Relaxed point defects in PdIn (Pm-3m)

Each is one defect in a periodic cell, named by the atoms that it adds and removes. Nearby atoms may have rearranged, and its site needn't be the most stable one. Unless it was free, the lattice is the bulk crystal's, which may come from another functional.

One interstitial H atom (HIn16Pd16), relaxed in r2SCAN with the lattice free:
33
Lattice="-6.5823 0 -6.5033 0 6.5822 -6.5033 0 -6.5823 -6.5033" pbc="T T T"
H -6.58 0 -17.886
Pd -6.58 -3.263 -16.272
Pd -3.317 0 -16.272
Pd -6.58 3.264 -16.272
Pd -6.58 0 -16.157
In -4.929 -1.65 -14.611
In -4.929 1.651 -14.611
Pd -6.58 -3.319 -12.996
Pd -6.58 0 -12.996
Pd -3.261 0 -12.996
Pd -6.58 3.319 -12.996
In -4.886 -4.888 -11.382
In -1.692 -1.694 -11.382
In -4.938 -1.641 -11.382
In -4.938 1.642 -11.382
In -1.692 1.694 -11.382
In -4.886 4.889 -11.382
Pd -6.58 0 -9.769
Pd -3.261 0 -9.768
Pd -3.289 -3.291 -9.727
Pd -3.289 3.292 -9.727
In -1.648 -4.931 -8.153
In -4.929 -1.65 -8.153
In -4.929 1.651 -8.153
In -1.648 4.932 -8.153
In -1.648 -1.65 -8.108
In -1.648 1.651 -8.108
Pd -6.58 0 -6.607
Pd -3.289 -3.291 -6.534
Pd -3.317 0 -6.493
Pd -3.289 3.292 -6.534
In -1.639 -1.641 -4.879
In -1.639 1.642 -4.879
